Relaxed surfaces of KMo6S8 (R-3)

Miller indices refer to the conventional cell with roughly a = 9.3 Å, c = 11.7 Å. A slab's termination, or an adsorbate's site, needn't be the most stable one. Unless it was free, the lattice is the bulk crystal's, which may come from another functional.

A (10-11) slab (4 K, 24 Mo and 32 S atoms), relaxed in RPBE:
60
Lattice="9.6219 0 0 0 9.6609 0 0 0 29.1948" pbc="T T F"
K 9.42 9.424 7.928
S 6.298 0.702 8.639
S 1.432 5.571 8.637
S 9.57 2.555 9.337
S 4.736 7.375 9.334
Mo 4.114 0.02 9.469
Mo 8.891 4.847 9.496
S 3.515 2.395 9.703
S 8.282 7.212 9.742
S 1.948 8.998 10.427
S 6.756 4.135 10.472
Mo 1.516 3.991 10.552
Mo 6.314 8.795 10.573
Mo 5.651 1.738 10.807
Mo 0.837 6.564 10.811
Mo 8.799 3.19 11.569
Mo 3.983 8.04 11.559
Mo 3.27 0.992 11.789
Mo 8.065 5.792 11.822
S 7.669 0.778 11.889
S 2.849 5.633 11.881
S 1.321 2.587 12.638
S 6.109 7.422 12.666
S 4.813 2.445 12.943
S 9.607 7.275 12.937
Mo 5.52 0.15 12.978
Mo 0.707 4.968 12.972
S 8.067 4.224 13.716
S 3.263 9.089 13.717
K 0.037 0.04 14.592
K 4.774 4.868 14.603
S 6.366 0.684 15.478
S 1.548 5.48 15.478
Mo 8.913 4.758 16.217
Mo 4.104 9.601 16.223
S 9.619 2.464 16.252
S 4.826 7.294 16.258
S 8.324 7.148 16.529
S 3.49 2.321 16.557
S 6.764 4.13 17.305
S 1.962 8.936 17.314
Mo 1.541 3.916 17.406
Mo 6.367 8.778 17.373
Mo 5.634 1.718 17.625
Mo 0.828 6.53 17.636
Mo 8.782 3.171 18.387
Mo 3.974 8.005 18.384
Mo 3.295 0.917 18.643
Mo 8.119 5.774 18.622
S 7.677 0.773 18.723
S 2.863 5.571 18.768
S 1.296 2.514 19.491
S 6.151 7.357 19.453
Mo 5.542 0.061 19.699
Mo 0.697 4.888 19.725
S 4.863 2.354 19.858
S 0.075 7.194 19.861
S 8.135 4.207 20.556
S 3.379 8.998 20.558
K 5.013 5.145 21.267

A (10-11) slab with H added as an adsorbate (1 H, 4 K, 24 Mo and 32 S atoms), relaxed in RPBE with the first 45 atoms held:
61
Lattice="9.6219 0 0 0 9.6609 0 0 0 29.1948" pbc="T T F"
K 9.421 9.424 6.678
S 6.298 0.701 7.389
S 1.433 5.57 7.387
S 9.57 2.554 8.087
S 4.736 7.374 8.084
Mo 4.114 0.02 8.219
Mo 8.892 4.847 8.246
S 3.515 2.395 8.453
S 8.282 7.212 8.492
S 6.756 4.135 9.222
S 1.948 8.998 9.177
Mo 1.516 3.991 9.302
Mo 6.314 8.795 9.323
Mo 5.651 1.737 9.557
Mo 0.837 6.564 9.561
Mo 8.799 3.19 10.319
Mo 3.982 8.039 10.309
Mo 3.27 0.992 10.539
S 7.669 0.778 10.639
S 2.85 5.633 10.631
Mo 8.065 5.791 10.571
S 1.321 2.587 11.388
S 6.108 7.421 11.415
Mo 5.52 0.15 11.728
S 4.813 2.445 11.692
Mo 0.707 4.968 11.722
S 9.606 7.275 11.687
S 8.067 4.224 12.466
S 3.262 9.089 12.467
K 0.037 0.041 13.341
K 4.774 4.868 13.354
S 6.366 0.684 14.228
S 1.549 5.48 14.228
S 9.619 2.463 15.002
Mo 8.913 4.758 14.966
S 4.826 7.295 15.008
Mo 4.104 9.601 14.973
S 3.49 2.321 15.307
S 8.324 7.148 15.279
S 6.764 4.13 16.056
Mo 6.367 8.778 16.123
S 1.961 8.936 16.064
Mo 1.541 3.916 16.156
Mo 5.634 1.719 16.375
Mo 0.828 6.53 16.385
Mo 8.776 3.178 17.137
Mo 3.99 8.029 17.119
Mo 3.261 0.987 17.328
Mo 8.119 5.777 17.372
S 7.682 0.753 17.468
S 2.867 5.576 17.517
S 1.277 2.502 18.242
S 6.15 7.38 18.224
Mo 5.545 0.099 18.43
Mo 0.699 4.89 18.473
S 4.792 2.358 18.613
S 0.077 7.194 18.614
S 8.138 4.205 19.308
H 2.469 0.191 19.378
S 3.455 8.872 19.43
K 5.075 5.103 19.985

A (10-11) slab with H added as an adsorbate (1 H, 4 K, 24 Mo and 32 S atoms), relaxed in RPBE with the first 45 atoms held:
61
Lattice="9.6219 0 0 0 9.6609 0 0 0 29.1948" pbc="T T F"
K 9.421 9.424 6.678
S 6.298 0.701 7.389
S 1.433 5.57 7.387
S 9.57 2.554 8.087
S 4.736 7.374 8.084
Mo 4.114 0.02 8.219
Mo 8.892 4.847 8.246
S 3.515 2.395 8.453
S 8.282 7.212 8.492
S 6.756 4.135 9.222
S 1.948 8.998 9.177
Mo 1.516 3.991 9.302
Mo 6.314 8.795 9.323
Mo 5.651 1.737 9.557
Mo 0.837 6.564 9.561
Mo 8.799 3.19 10.319
Mo 3.982 8.039 10.309
Mo 3.27 0.992 10.539
S 7.669 0.778 10.639
S 2.85 5.633 10.631
Mo 8.065 5.791 10.571
S 1.321 2.587 11.388
S 6.108 7.421 11.415
Mo 5.52 0.15 11.728
S 4.813 2.445 11.692
Mo 0.707 4.968 11.722
S 9.606 7.275 11.687
S 8.067 4.224 12.466
S 3.262 9.089 12.467
K 0.037 0.041 13.341
K 4.774 4.868 13.354
S 6.366 0.684 14.228
S 1.549 5.48 14.228
S 9.619 2.463 15.002
Mo 8.913 4.758 14.966
S 4.826 7.295 15.008
Mo 4.104 9.601 14.973
S 3.49 2.321 15.307
S 8.324 7.148 15.279
S 6.764 4.13 16.056
Mo 6.367 8.778 16.123
S 1.961 8.936 16.064
Mo 1.541 3.916 16.156
Mo 5.634 1.719 16.375
Mo 0.828 6.53 16.385
Mo 8.804 3.206 17.146
Mo 4.007 8.005 17.131
S 7.769 0.775 17.354
Mo 3.319 0.913 17.392
Mo 8.122 5.778 17.373
S 2.874 5.574 17.514
S 6.171 7.37 18.225
S 1.323 2.525 18.252
Mo 5.512 0.044 18.505
Mo 0.715 4.897 18.485
S 4.917 2.339 18.637
S 0.085 7.194 18.623
H 7.515 0.602 18.756
S 8.155 4.22 19.32
S 3.398 8.989 19.326
K 5.014 5.146 20.004
